Relaxed structures: amorphous Fe76B16Y8

A learned potential made each cell by melting and quenching, and DFT then relaxed it at 0 K.

A cell of the glass, with its volume free (16 B, 76 Fe and 8 Y atoms), relaxed in r2SCAN:
100
Lattice="10.7492 0 0 0 10.7492 0 0 0 10.7492" pbc="T T T"
Fe 6.868 2.156 0.1
B 4.376 5.821 0.244
Fe 1.922 9.37 0.25
Fe 10.122 7.6 0.303
Fe 0.713 4.371 0.712
Fe 3.589 7.675 0.67
Fe 8.408 9.371 0.669
Fe 5.65 4.315 0.882
B 7.569 5.123 0.877
Fe 10.7 10.55 0.96
Fe 1.555 6.659 1.106
Fe 2.231 0.792 1.31
Fe 6.649 0.093 1.352
B 0.656 8.502 1.536
Fe 8.878 1.407 1.552
Fe 4.371 2.138 1.6
B 2.265 3.018 1.634
Fe 3.164 5.001 1.718
Fe 8.973 3.903 1.792
Fe 8.367 6.799 1.945
Fe 0.347 2.29 2.044
Fe 5.163 6.655 2.258
Fe 4.468 9.296 2.353
Fe 6.853 2.406 2.551
Fe 9.75 8.928 2.615
B 8.559 10.499 2.642
Fe 1.907 9.465 2.772
Fe 6.803 5.021 2.852
Fe 0.113 6.918 2.897
Fe 6.978 8.995 2.967
Fe 0.911 4.55 3.228
B 4.555 4.915 3.299
Fe 0.064 0.222 3.374
Fe 5.11 0.71 3.395
Fe 2.713 1.097 3.431
B 7.169 0.36 3.502
B 9.99 3.348 3.544
Fe 2.985 3.488 3.64
B 6.889 7.064 3.602
Fe 9.365 5.332 3.736
Fe 8.99 1.632 3.915
Fe 5.362 3.22 4.096
Y 2.803 6.824 4.069
B 5.391 8.028 4.098
Fe 8.945 7.576 4.329
Fe 3.608 9.66 4.539
Fe 0.843 2.191 4.625
Fe 7.856 3.707 4.57
B 7.59 5.869 4.666
Fe 0.445 8.856 4.656
Fe 5.553 5.931 4.842
Fe 8.625 10.04 4.77
B 1.677 10.664 4.77
B 4.011 4.526 5.111
Fe 6.718 1.495 5.206
Fe 5.957 9.949 5.198
Fe 10.09 3.885 5.516
Fe 0.229 6.376 5.464
Fe 1.931 4.43 5.721
Fe 7.109 7.906 5.741
Y 3.53 1.693 6.037
Fe 10.663 0.241 6.053
Fe 4.621 7.866 6.107
Fe 8.793 1.872 6.297
Fe 8.7 5.944 6.411
Fe 9.723 8.437 6.441
Y 6.248 3.828 6.856
Fe 3.908 5.683 6.867
Fe 0.806 2.802 7.041
B 0.106 4.95 7.049
Y 2.27 9.136 7.021
Fe 8.013 10.286 7.099
Fe 5.867 0.634 7.431
Fe 1.696 6.239 7.552
Fe 6.153 6.5 7.666
Fe 5.801 8.934 7.827
Fe 9.116 3.999 7.967
Fe 3.009 3.779 8.126
Fe 8.074 7.935 8.137
Fe 9.968 1.603 8.255
Fe 10.133 6.529 8.311
Fe 7.588 1.93 8.535
B 8.086 5.82 8.515
Fe 3.998 7.357 8.84
Y 10.306 9.53 8.942
Fe 0.563 4.282 8.996
Fe 5.073 2.469 9.19
Fe 4.917 4.944 9.184
Fe 1.625 7.709 9.446
Fe 7.054 10.258 9.42
Y 1.518 1.625 9.669
Fe 7.221 4.28 9.668
Fe 2.563 5.586 9.873
B 0.477 6.051 10.124
Fe 8.901 0.681 10.161
Y 4.409 10.418 10.183
Fe 9.466 2.967 10.278
Fe 9.229 5.446 10.38
Y 6.532 7.364 10.51
Fe 3.426 3.524 10.64

A cell of the glass, with its volume free (16 B, 76 Fe and 8 Y atoms), relaxed in r2SCAN:
100
Lattice="10.6864 0 0 0 10.6864 0 0 0 10.6864" pbc="T T T"
Fe 8.038 9.197 0.294
Fe 3.262 3.518 0.518
Fe 5.782 5.541 0.519
Fe 0.056 7.295 0.526
B 6.284 7.579 0.462
Fe 6.283 2.951 0.675
Fe 8.278 6.671 0.747
Fe 4.198 7.872 0.858
Fe 3.849 0.047 1.063
Fe 8.416 1.07 1.225
Fe 10.093 10.074 1.152
Fe 8.213 4.286 1.366
Fe 6.161 0.342 1.489
Fe 2.579 6.043 1.469
B 4.521 1.957 1.609
Fe 10.038 2.727 1.653
Y 1.831 9.119 1.79
Fe 1.257 4.173 1.934
B 6.33 4.773 2.342
Fe 6.809 8.482 2.26
Fe 9.403 8.01 2.389
B 8.257 10.004 2.371
Fe 4.424 3.882 2.533
Fe 5.359 6.651 2.556
Fe 9.966 5.39 2.65
B 3.406 7.413 2.84
Fe 4.562 9.217 2.936
Y 1.901 1.67 3.109
Fe 7.737 6.222 3.299
Y 7.251 2.606 3.446
Fe 4.633 0.992 3.504
Fe 1.08 6.769 3.451
Fe 9.556 0.612 3.72
Fe 6.621 10.404 3.812
Fe 0.058 9.181 3.899
Fe 10.196 3.268 4.048
Fe 3.492 5.687 3.956
B 3.177 10.258 4.089
Fe 1.715 4.226 4.318
B 4.528 7.528 4.256
Fe 8.338 8.963 4.348
Fe 5.86 5.113 4.467
Fe 2.652 8.254 4.571
Fe 4.457 3.173 4.83
B 10.612 5.239 4.88
Fe 9.651 7.074 4.876
Fe 6.418 7.584 5.004
B 7.989 0.47 5.229
Fe 8.506 4.931 5.35
Fe 4.692 9.555 5.344
Fe 1.596 10.149 5.388
B 0.79 8.008 5.456
Fe 5.939 1.197 5.666
Fe 3.44 1.013 5.771
Fe 0.616 1.632 5.772
Fe 8.94 2.208 5.772
Fe 1.648 6.099 5.787
B 3.549 4.893 5.851
Fe 6.812 3.316 6.108
Fe 3.866 7.024 6.221
Fe 6.943 9.721 6.225
Fe 2.481 3.129 6.301
Fe 0.097 3.916 6.559
Y 9.806 9.754 6.72
Fe 7.973 7.57 6.87
Fe 10.277 6.272 7.22
Fe 3.275 9.641 7.204
Fe 4.647 2.909 7.317
Y 5.97 5.497 7.307
Fe 7.807 1.086 7.54
Fe 1.528 8.018 7.467
Fe 5.476 8.401 7.632
Fe 8.63 3.96 7.725
Fe 1.266 0.258 7.828
B 1.272 2.481 7.772
Fe 5.309 0.297 7.932
Fe 10.053 1.985 8.047
B 3.437 7.786 8.178
Fe 3.113 1.541 8.321
Y 2.487 5.034 8.308
B 8.476 6.009 8.276
Fe 7.498 9.486 8.507
Fe 6.56 2.777 8.648
B 0.579 7.075 9.022
Fe 9.372 7.828 9.118
Fe 7.099 7.248 9.292
Fe 9.391 0.075 9.501
Fe 4.755 6.987 9.466
Fe 4.882 4.121 9.572
Fe 0.678 9.212 9.642
Fe 3.245 9.662 9.572
Fe 7.474 4.802 9.744
Fe 7.002 0.724 9.916
Fe 8.633 2.565 9.994
Y 10.382 4.771 10.037
Fe 2.339 7.3 9.987
Fe 4.678 1.567 10.121
Fe 5.597 9.429 10.238
Y 1.15 1.48 10.426
B 3.73 5.597 10.584

A cell of the glass, with its volume free (16 B, 76 Fe and 8 Y atoms), relaxed in r2SCAN:
100
Lattice="10.7258 0 0 0 10.7258 0 0 0 10.7258" pbc="T T T"
B 7.719 4.893 0.086
Fe 9.306 0.248 0.195
Fe 0.392 3.363 0.207
Fe 7.918 7.031 0.278
Fe 5.587 7.795 0.368
Fe 3.247 3.502 0.591
B 2.879 6.78 0.637
Fe 0.725 9.547 0.586
Fe 7.173 1.202 0.932
Fe 10.175 7.378 1.137
Fe 3.339 8.864 1.055
Fe 5.307 10.254 1.057
Fe 1.401 5.337 1.166
Fe 2.815 0.544 1.374
Fe 9.445 4.96 1.37
Fe 6.317 5.685 1.375
Fe 7.8 9.147 1.487
B 5.021 4.161 1.656
Fe 7.319 3.647 1.794
Fe 9.476 2.393 1.919
Fe 0.35 0.538 2.049
Fe 5.028 2.063 1.962
Fe 1.655 2.513 2.135
B 6.783 7.506 2.102
Fe 1.681 7.551 2.16
Fe 4.015 6.215 2.355
B 1.887 9.669 2.507
Fe 8.834 0.12 2.737
B 10.721 6.254 2.727
Fe 8.438 6.513 2.837
Fe 5.147 8.444 2.974
Fe 0.196 4.125 3.094
Fe 6.401 10.589 3.102
Fe 3.589 3.918 3.156
Fe 3.944 10.592 3.251
B 3.281 1.811 3.393
Fe 7.461 1.993 3.39
B 6.226 6.516 3.445
Fe 6.028 4.343 3.688
Fe 1.72 5.775 3.841
Fe 1.658 0.5 4
Fe 8.656 3.952 3.981
Fe 7.406 8.353 3.987
Y 10.403 8.792 4.019
Fe 10.202 1.689 4.161
Fe 5.289 1.817 4.367
Fe 1.896 3.035 4.498
Fe 9.838 5.927 4.681
Fe 4.591 5.958 4.705
Y 2.865 8.37 4.804
B 2.882 4.752 5.178
Fe 7.456 5.998 5.175
Fe 5.173 10.24 5.251
Y 7.884 0.118 5.509
Fe 7.091 3.112 5.621
Fe 3.211 1.196 5.665
Fe 10.505 3.525 5.669
B 1.109 1.695 5.844
Fe 4.39 3.557 5.823
Fe 1.372 10.153 6.507
Fe 10.162 0.935 6.626
Fe 8.966 7.665 6.645
Y 5.699 7.806 6.564
Fe 8.726 4.653 6.695
Y 0.894 6.059 6.701
B 10.058 9.581 6.736
Fe 5.421 1.608 6.799
Fe 2.081 3.477 6.784
Fe 6.089 4.895 6.927
Fe 3.643 5.721 6.922
Fe 3.823 10.158 7.279
B 3.618 2.407 7.494
B 7.655 6.243 7.475
Fe 6.222 10.298 7.745
Fe 1.939 1.195 7.9
Fe 2.898 7.889 7.944
Fe 0.407 8.498 8.123
Fe 8.582 9.792 8.114
Fe 10.693 2.806 8.153
Y 7.753 2.057 8.377
Fe 4.502 4.031 8.551
B 4.445 6.482 8.746
Fe 10.626 0.091 8.798
Fe 7.365 7.876 8.781
Fe 2.252 3.289 9.127
Fe 4.854 8.934 9.182
Fe 2.427 5.665 9.278
Fe 6.529 5.674 9.262
Y 9.763 5.663 9.293
Fe 2.339 9.829 9.369
Y 4.491 1.174 9.694
B 10.11 1.837 9.843
B 3.56 7.502 9.963
Fe 9.442 8.671 10
Fe 7.044 9.939 10.051
Fe 1.299 7.568 10.206
Fe 1.356 1.246 10.36
Fe 8.665 3.063 10.569
Fe 5.999 3.574 10.556
Fe 4.395 5.514 10.697

A cell of the glass, with its volume free (16 B, 76 Fe and 8 Y atoms), relaxed in r2SCAN:
100
Lattice="10.711 0 0 0 10.711 0 0 0 10.711" pbc="T T T"
Fe 4.468 1.062 0.405
Y 0.326 2.694 0.593
Fe 8.403 2.591 0.791
Fe 6.118 3.075 0.919
Fe 7.894 5.184 0.896
Fe 0.876 10.484 0.984
Y 9.746 8.021 1.065
Fe 4.893 9.178 1.147
Fe 6.691 0.604 1.217
Fe 4.034 6.658 1.235
Fe 6.554 7.145 1.186
Fe 2.173 8.437 1.198
B 3.035 10.427 1.16
Y 3.276 3.746 1.318
Fe 1.277 5.983 1.401
Fe 9.012 0.212 2.009
Fe 9.907 4.742 2.265
Fe 7.234 9.077 2.317
Fe 2.239 1.21 2.423
Fe 5.604 5.191 2.449
Fe 4.48 0.754 2.747
Fe 7.643 3.919 2.887
Fe 9.414 2.381 3.103
Fe 3.302 9.426 3.105
B 5.489 9.727 3.145
Fe 5.615 2.753 3.312
Fe 2.89 6.967 3.296
Fe 0.238 0.36 3.354
Fe 5.197 7.639 3.399
Fe 6.946 0.576 3.589
Fe 0.966 2.812 3.853
Fe 0.892 5.32 3.855
Y 8.047 6.713 3.881
Fe 3.588 4.851 3.977
Fe 8.843 9.511 4.117
Y 0.674 8.317 4.167
B 6.652 9.105 4.328
B 9.068 0.806 4.354
Fe 3.517 2.455 4.5
Fe 9.443 4.333 4.634
Fe 2.33 0.279 4.783
Fe 7.733 2.477 4.876
B 4.179 6.671 5
B 2.157 4.005 5.107
Fe 4.893 10.433 5.054
B 5.954 1.578 5.528
Y 5.905 4.507 5.547
Fe 3.283 8.521 5.55
Fe 2.198 6.247 5.701
B 7.564 8.66 5.705
Fe 10.664 0.022 5.773
Fe 7.667 0.112 5.792
Fe 5.742 7.776 5.798
Fe 9.696 2.154 6.141
Fe 0.529 4.306 6.224
Fe 10.216 6.359 6.167
Fe 1.57 2.098 6.294
Fe 9.383 8.693 6.416
Fe 4.081 1.433 6.55
Fe 3.147 3.921 6.878
Fe 8.702 4.296 6.954
Fe 7.865 6.743 7.032
Fe 4.205 6.277 7.09
Fe 7.248 2.448 7.297
Fe 0.826 8.062 7.294
Fe 2.153 10.299 7.326
Fe 4.578 9.326 7.495
Fe 6.061 0.498 7.561
B 0.008 3.137 7.715
Fe 7.053 8.956 7.728
B 10.641 9.914 7.67
Fe 8.849 0.323 7.763
B 5.875 7.327 7.765
Fe 1.631 5.7 7.979
B 2.64 1.642 8.064
Fe 6.12 5.331 8.208
Fe 2.915 7.863 8.22
Fe 0.467 1.124 8.344
B 3.917 0.448 8.481
Fe 1.704 3.432 8.802
Fe 9.219 8.672 8.837
Fe 9.238 2.483 8.875
Y 4.729 2.954 8.994
B 7.596 10.316 9.081
Y 9.882 5.478 9.268
Fe 7.442 3.931 9.531
Fe 3.516 5.679 9.503
Fe 0.796 9.458 9.503
Fe 7.454 6.878 9.572
Fe 5.237 7.728 9.646
Fe 7.155 1.484 9.669
Fe 5.542 10.247 9.66
Fe 3.19 9.644 9.873
Fe 2.292 1.106 10.035
Fe 1.421 7.171 10.005
B 1.633 5.031 10.094
Fe 9.35 0.244 10.279
B 3.349 7.672 10.327
Fe 5.623 5.258 10.619
Fe 7.379 9.12 10.651
